Relaxed surfaces of NbRe4Ta5 (P4/mmm)

Miller indices refer to the conventional cell with roughly a = 3.2 Å, c = 16.2 Å. A slab's termination, or an adsorbate's site, needn't be the most stable one. Unless it was free, the lattice is the bulk crystal's, which may come from another functional.

A (110) slab (5 Nb, 20 Re and 25 Ta atoms), relaxed in r2SCAN:
50
Lattice="4.52 0 0 0 16.1957 0 0 0 23.9401" pbc="T T F"
Nb 2.26 0 7.419
Ta 2.26 3.108 7.479
Ta 0 4.998 7.474
Ta 0 8.098 7.481
Ta 0 11.198 7.474
Ta 2.26 13.087 7.479
Re 0 1.633 7.59
Re 2.26 6.482 7.584
Re 2.26 9.714 7.584
Re 0 14.563 7.59
Nb 0 0 9.694
Re 2.26 1.607 9.709
Ta 0 3.174 9.701
Ta 2.26 4.924 9.697
Re 0 6.492 9.716
Ta 2.26 8.098 9.71
Re 0 9.704 9.716
Ta 2.26 11.272 9.697
Ta 0 13.021 9.701
Re 2.26 14.589 9.709
Nb 2.26 0 11.97
Re 0 1.606 11.97
Ta 2.26 3.17 11.97
Ta 0 4.928 11.97
Re 2.26 6.494 11.97
Ta 0 8.098 11.97
Re 2.26 9.701 11.97
Ta 0 11.268 11.97
Ta 2.26 13.026 11.97
Re 0 14.59 11.97
Nb 0 0 14.246
Re 2.26 1.607 14.231
Ta 0 3.174 14.239
Ta 2.26 4.924 14.243
Re 0 6.492 14.224
Ta 2.26 8.098 14.23
Re 0 9.704 14.224
Ta 2.26 11.272 14.243
Ta 0 13.021 14.239
Re 2.26 14.589 14.231
Re 0 1.633 16.35
Re 0 14.563 16.35
Re 2.26 6.482 16.356
Re 2.26 9.714 16.356
Nb 2.26 0 16.522
Ta 2.26 3.108 16.461
Ta 0 4.998 16.466
Ta 0 8.098 16.459
Ta 0 11.198 16.466
Ta 2.26 13.087 16.461

A (105) slab (5 Nb, 20 Re and 25 Ta atoms), relaxed in r2SCAN:
50
Lattice="3.1961 0 0 0 22.7527 0 0 0 24.1094" pbc="T T F"
Ta 1.598 2.412 7.548
Ta 1.598 6.859 7.464
Nb 0 13.796 7.506
Ta 0 18.236 7.466
Re 0 4.694 7.642
Ta 0 9.331 7.571
Re 1.598 16.08 7.644
Ta 1.598 20.711 7.567
Re 0 0.178 7.669
Re 1.598 11.558 7.683
Ta 1.598 4.663 9.742
Ta 0 16.043 9.739
Ta 1.598 0.161 9.782
Re 0 2.43 9.794
Ta 0 7.05 9.809
Re 1.598 9.26 9.771
Nb 0 11.542 9.776
Re 1.598 13.813 9.781
Ta 1.598 18.432 9.809
Re 0 20.643 9.776
Ta 1.598 2.399 12.01
Re 1.598 7.019 12.049
Ta 0 13.777 12.003
Re 0 18.401 12.049
Re 0 0.166 12.061
Ta 0 4.789 12.107
Nb 0 9.283 12.055
Re 1.598 11.548 12.061
Ta 1.598 16.168 12.099
Ta 1.598 20.66 12.055
Ta 1.598 0.135 14.3
Re 1.598 4.754 14.328
Nb 0 7.024 14.333
Re 1.598 9.307 14.339
Ta 0 11.517 14.3
Re 0 16.137 14.316
Ta 1.598 18.406 14.327
Re 0 20.676 14.334
Ta 0 2.524 14.37
Ta 1.598 13.903 14.367
Re 1.598 7.008 16.427
Re 0 18.389 16.44
Re 1.598 2.487 16.465
Ta 0 9.236 16.538
Re 0 13.873 16.467
Ta 1.598 20.609 16.542
Ta 0 0.33 16.643
Nb 0 4.771 16.604
Ta 1.598 11.708 16.646
Ta 1.598 16.155 16.561

A (001) slab (1 Nb, 4 Re and 5 Ta atoms), relaxed in r2SCAN with the first 4 atoms held:
10
Lattice="3.1961 0 0 0 3.1961 0 0 0 29.3255" pbc="T T F"
Re 1.598 1.598 12.222
Ta 0 0 13.782
Ta 1.598 1.598 15.552
Re 0 0 17.113
Ta 0 0 7.545
Re 1.598 1.598 8.981
Nb 0 0 10.61
Ta 1.598 1.598 18.713
Re 0 0 20.337
Ta 1.598 1.598 21.779

A (111) slab (10 Nb, 40 Re and 50 Ta atoms), relaxed in r2SCAN:
100
Lattice="4.52 0 0 0 32.7052 0 0 0 26.0917" pbc="T T F"
Nb 0 0.125 7.651
Re 2.26 1.64 7.884
Re 0 18.212 7.862
Ta 0 3.122 7.971
Ta 2.26 19.561 7.987
Ta 2.26 4.946 8.192
Ta 0 21.351 8.169
Re 0 6.381 8.492
Re 2.26 22.795 8.489
Ta 2.26 7.983 8.583
Ta 0 24.406 8.604
Re 0 9.569 8.899
Re 2.26 25.987 8.931
Ta 2.26 11.041 8.982
Ta 0 27.475 9.039
Ta 0 12.948 9.251
Ta 2.26 29.324 9.28
Re 2.26 14.404 9.544
Re 0 30.816 9.547
Nb 0 16.065 9.598
Nb 2.26 32.357 9.666
Re 2.26 17.646 9.876
Re 0 1.282 9.954
Ta 0 19.219 10.129
Ta 2.26 2.828 10.18
Ta 0 4.56 10.407
Ta 2.26 20.947 10.377
Re 2.26 6.106 10.612
Re 0 22.493 10.6
Ta 0 7.699 10.807
Ta 2.26 24.082 10.814
Re 2.26 9.284 11.013
Re 0 25.664 11.041
Ta 0 10.844 11.193
Ta 2.26 27.222 11.247
Ta 2.26 12.579 11.419
Ta 0 28.938 11.489
Re 0 14.122 11.65
Re 2.26 30.471 11.721
Nb 2.26 15.717 11.852
Nb 0 32.069 11.97
Re 0 17.297 12.101
Re 2.26 0.953 12.195
Ta 2.26 18.854 12.343
Ta 0 2.503 12.428
Ta 0 20.609 12.611
Ta 2.26 4.254 12.654
Re 0 5.807 12.847
Re 2.26 22.161 12.829
Ta 2.26 7.395 13.046
Ta 0 23.748 13.046
Re 0 8.984 13.244
Re 2.26 25.335 13.263
Ta 2.26 10.537 13.437
Ta 0 26.887 13.481
Ta 0 12.288 13.663
Ta 2.26 28.642 13.749
Re 2.26 13.838 13.897
Re 0 30.199 13.991
Nb 0 15.427 14.122
Nb 2.26 31.779 14.24
Re 0 0.668 14.441
Re 2.26 17.025 14.37
Ta 0 18.558 14.603
Ta 2.26 2.211 14.673
Ta 2.26 20.274 14.845
Ta 0 3.947 14.899
Re 2.26 5.507 15.079
Re 0 21.832 15.051
Ta 0 7.092 15.285
Ta 2.26 23.414 15.278
Re 2.26 8.685 15.479
Re 0 25.003 15.492
Ta 0 10.231 15.685
Ta 2.26 26.55 15.715
Ta 2.26 11.963 15.912
Ta 0 28.277 15.962
Re 0 13.508 16.138
Re 2.26 29.85 16.216
Nb 2.26 15.139 16.426
Re 2.26 0.387 16.547
Re 0 16.68 16.544
Nb 0 31.431 16.494
Ta 0 1.843 16.84
Ta 2.26 18.172 16.812
Ta 2.26 3.75 17.109
Ta 0 20.021 17.053
Re 0 5.222 17.192
Re 2.26 21.509 17.161
Ta 2.26 6.808 17.508
Ta 0 23.09 17.488
Re 0 8.41 17.6
Re 2.26 24.701 17.603
Ta 2.26 9.845 17.9
Ta 0 26.145 17.922
Ta 0 11.669 18.121
Ta 2.26 27.935 18.105
Re 2.26 13.151 18.207
Re 0 29.284 18.229
Nb 0 14.666 18.44
